Relaxed structures: P63/mmc Mg(10-11) on P31c Ge3N4(10-10)

5 cells of Mg(10-11) on 2 of Ge3N4(10-10), with [4-51-3] along [1-213]; the film is strained by +4.5% and +0.6% in the plane and −2.3% along its normal. The learned potential PET-MAD placed the film on the substrate, for up to three pairs of terminations. DFT then relaxed up to 6 Å on each side of the interface, with the rest of the substrate held and the rest of the film rigid, and the same atoms of each slab alone.

The interface (Ge72Mg50N96), relaxed in r2SCAN+rVV10:
218
Lattice="5.9356 8.2073 0 -5.9356 8.2073 0 0 0 44.8" pbc="T T F"
Ge -0.078 0.799 6.593
Ge -0.078 9.007 6.593
N -4.222 9.271 6.739
N 1.714 9.271 6.739
N 2.252 4.078 6.948
N 2.252 12.286 6.948
N 0.108 7.285 7.175
N -1.425 9.942 7.223
N 4.511 9.942 7.223
N 0.108 15.492 7.175
Ge -3.189 10.674 7.288
Ge 2.747 10.674 7.288
N -2.79 6.63 7.565
N 3.145 6.63 7.565
Ge -4.122 7.738 7.835
Ge 1.814 7.738 7.835
Ge -3.124 4.948 8.411
Ge 2.812 4.948 8.411
Ge -1.187 6.827 8.397
Ge 4.748 6.827 8.397
N -1.338 5.161 9.123
Ge -1.251 9.905 9.136
Ge 4.685 9.905 9.136
N -1.338 13.368 9.123
N -2.868 10.736 9.238
N 3.068 10.736 9.238
N 0.208 2.604 9.645
N -4.238 8.212 9.609
N -1.21 8.18 9.644
N 1.698 8.212 9.609
N 4.726 8.18 9.644
N 0.208 10.812 9.645
N 1.564 5.278 9.787
N 1.564 13.486 9.787
Ge -0.026 4.372 10.124
Ge -0.026 12.579 10.124
Ge -4.208 9.935 10.19
Ge 1.727 9.935 10.19
Ge -4.184 6.816 10.772
Ge 1.751 6.816 10.772
Ge -1.205 7.851 11.416
Ge 4.731 7.851 11.416
N 0.26 6.886 11.834
N 0.26 15.093 11.834
N -0.373 4.104 11.948
N -2.708 6.915 11.85
N 3.227 6.915 11.85
N -0.373 12.311 11.948
N -4.32 9.984 12.019
N 1.616 9.984 12.019
N -1.352 9.433 12.338
N 4.583 9.433 12.338
Ge -0.001 2.436 12.627
Ge -0.001 10.643 12.627
Ge -0.001 5.526 13.052
Ge -0.001 13.734 13.052
Ge -2.968 9.63 13.212
Ge 2.967 9.63 13.212
Ge -2.968 6.54 13.637
Ge 2.967 6.54 13.637
N 1.616 5.329 13.927
N 1.616 13.537 13.927
N -1.352 5.88 14.245
N -1.352 14.088 14.245
N -3.34 8.207 14.317
N 2.595 8.207 14.317
N 0.26 2.811 14.414
N -2.708 10.99 14.431
N 0.26 11.019 14.414
N 3.227 10.99 14.431
Ge 1.762 3.767 14.885
Ge 1.762 11.975 14.885
Ge -1.206 2.712 15.494
Ge -1.206 10.92 15.494
Ge -1.206 5.831 16.077
Ge -2.968 8.452 16.101
Ge 2.967 8.452 16.101
Ge -1.206 14.039 16.077
N -1.352 9.309 16.368
N 4.583 9.309 16.368
N -1.201 4.104 16.686
N 1.767 4.104 16.686
N -2.708 6.717 16.669
N 0.26 6.717 16.703
N 3.227 6.717 16.669
N -1.201 12.311 16.686
N 1.767 12.311 16.686
N 0.26 14.925 16.703
N -4.32 9.309 17.004
N 1.616 9.309 17.004
Ge -0.001 0.245 17.271
Ge -4.173 5.832 17.295
Ge 1.762 5.832 17.295
Ge -0.001 8.452 17.271
Ge 1.762 2.712 17.878
Ge 1.762 10.92 17.878
Ge -1.206 3.767 18.487
Ge -1.206 11.975 18.487
N 0.26 2.782 18.941
N 0.26 10.99 18.941
N -2.708 11.019 18.958
N 3.227 11.019 18.958
N 1.616 5.88 19.127
N -0.373 8.207 19.055
N 5.563 8.207 19.055
N 1.616 14.088 19.127
N -1.352 5.329 19.445
N -1.352 13.537 19.445
Ge -0.001 6.54 19.735
Ge -0.001 14.747 19.735
Ge -0.001 1.423 20.16
Ge -0.001 9.63 20.16
Ge -2.968 5.526 20.32
Ge 2.967 5.526 20.32
Ge -2.968 10.643 20.745
Ge 2.967 10.643 20.745
N -4.32 9.433 21.035
N 1.616 9.433 21.035
N 2.595 4.104 21.425
N -1.352 9.984 21.353
N 4.583 9.984 21.353
N 2.595 12.311 21.425
N -2.708 6.886 21.539
N 0.26 6.915 21.522
N 3.227 6.886 21.539
N 0.26 15.122 21.522
Ge -4.174 7.876 21.981
Ge 1.768 7.872 21.982
Ge -1.205 6.852 22.638
Ge 4.732 6.852 22.608
Ge -1.17 1.779 23.173
Ge -2.975 4.36 23.167
Ge 3.036 4.356 23.192
Ge -1.167 9.933 23.183
N -1.297 13.445 23.485
N -1.373 5.248 23.61
N 0.34 2.652 23.689
N 0.34 10.845 23.664
N -4.153 8.215 23.77
N 1.813 8.217 23.766
N 4.768 8.271 23.779
N -2.657 10.832 23.774
N -1.183 8.223 23.86
N 3.281 10.882 23.874
N 1.692 5.227 24.103
N 1.708 13.347 24.31
Ge 0.111 4.339 24.359
Ge -4.138 9.948 24.373
Ge 1.759 9.933 24.382
Ge 0.014 12.506 24.412
Ge 1.834 6.833 24.985
Ge -4.229 6.892 25.032
Ge 4.736 8.038 25.601
Ge -1.21 7.852 25.707
Mg -2.301 4.833 25.832
N -0.341 4.177 26.124
N -0.535 12.236 26.095
N -2.735 6.846 26.154
N 3.268 7.029 26.152
N 0.414 7.056 26.174
N 1.599 9.926 26.235
N -4.287 9.998 26.189
N 0.269 15.261 26.197
N 4.596 9.545 26.679
N -1.318 9.347 26.835
Mg -1.273 13.861 26.934
Ge 0.115 2.561 26.979
Ge 0.014 10.77 27.016
Mg 1.845 8.114 27.343
Ge 3.037 10.653 27.299
Mg 0.391 5.49 27.553
Ge -3.008 10.077 27.574
Mg -4.151 7.238 27.773
Mg 4.653 8.616 28.622
Mg -2.293 4.496 28.844
Mg -0.819 8.688 28.805
Mg 0.507 12.289 29.173
Mg -2.712 12.268 29.428
Mg 0.459 2.97 29.544
Mg 1.977 6.975 30.228
Mg 2.436 10.163 30.292
Mg -3.51 9.06 30.441
Mg -3.739 6 30.761
Mg -0.928 14.298 30.871
Mg -0.928 7.356 31.301
Mg -0.869 10.626 31.293
Mg -1.072 4.267 31.447
Mg 5.129 9.117 31.389
Mg 1.03 2.527 33.073
Mg 1.029 5.81 33.073
Mg -4.906 7.451 33.073
Mg 1.03 9.093 33.073
Mg 1.03 12.376 33.073
Mg -2.187 5.813 33.537
Mg 3.749 7.454 33.537
Mg -2.187 9.096 33.537
Mg 3.749 10.737 33.537
Mg -2.187 12.379 33.537
Mg -0.284 0.887 35.416
Mg -0.284 4.17 35.416
Mg -0.284 7.453 35.416
Mg -0.284 10.736 35.416
Mg -0.284 14.019 35.416
Mg 2.441 5.814 35.914
Mg -3.494 7.455 35.914
Mg 2.441 9.097 35.914
Mg -3.494 10.738 35.914
Mg 2.441 12.38 35.914
Mg -1.579 2.53 37.827
Mg -1.579 5.813 37.827
Mg 4.356 7.454 37.827
Mg -1.579 9.096 37.827
Mg -1.579 12.379 37.827
Mg 1.107 4.173 38.23
Mg 1.107 7.456 38.23
Mg -4.829 9.098 38.23
Mg 1.107 10.739 38.23
Mg 1.107 14.022 38.23

The strained slab of P63/mmc Mg(10-11) alone (Mg50), relaxed in r2SCAN+rVV10:
50
Lattice="5.9356 8.2073 0 -5.9356 8.2073 0 0 0 23.04" pbc="T T F"
Mg -1.759 3.824 6.565
Mg -1.759 7.106 6.565
Mg 4.177 8.748 6.565
Mg -1.759 10.389 6.565
Mg -1.759 13.672 6.565
Mg 0.933 2.182 6.944
Mg 0.933 5.465 6.944
Mg -5.003 7.106 6.944
Mg 0.933 8.748 6.944
Mg 0.933 12.031 6.944
Mg -3.097 5.465 8.868
Mg 2.839 7.106 8.868
Mg -3.097 8.748 8.868
Mg 2.839 10.389 8.868
Mg -3.097 12.031 8.868
Mg -0.372 0.541 9.381
Mg -0.372 3.824 9.381
Mg -0.372 7.107 9.381
Mg -0.372 10.39 9.381
Mg -0.372 13.673 9.381
Mg 1.528 2.182 11.287
Mg 1.528 5.464 11.287
Mg -4.408 7.106 11.287
Mg 1.528 8.747 11.287
Mg 1.528 12.03 11.287
Mg -1.689 5.468 11.751
Mg 4.247 7.109 11.751
Mg -1.689 8.75 11.751
Mg 4.247 10.392 11.751
Mg -1.689 12.033 11.751
Mg 0.214 0.542 13.631
Mg 0.214 3.825 13.631
Mg 0.214 7.108 13.631
Mg 0.214 10.391 13.631
Mg 0.214 13.674 13.631
Mg 2.939 5.468 14.129
Mg -2.996 7.11 14.129
Mg 2.939 8.751 14.129
Mg -2.996 10.393 14.129
Mg 2.939 12.034 14.129
Mg -1.081 2.184 16.042
Mg -1.081 5.467 16.042
Mg 4.854 7.109 16.042
Mg -1.081 8.75 16.042
Mg -1.081 12.033 16.042
Mg 1.605 3.828 16.445
Mg 1.605 7.111 16.445
Mg -4.331 8.752 16.445
Mg 1.605 10.394 16.445
Mg 1.605 13.677 16.445
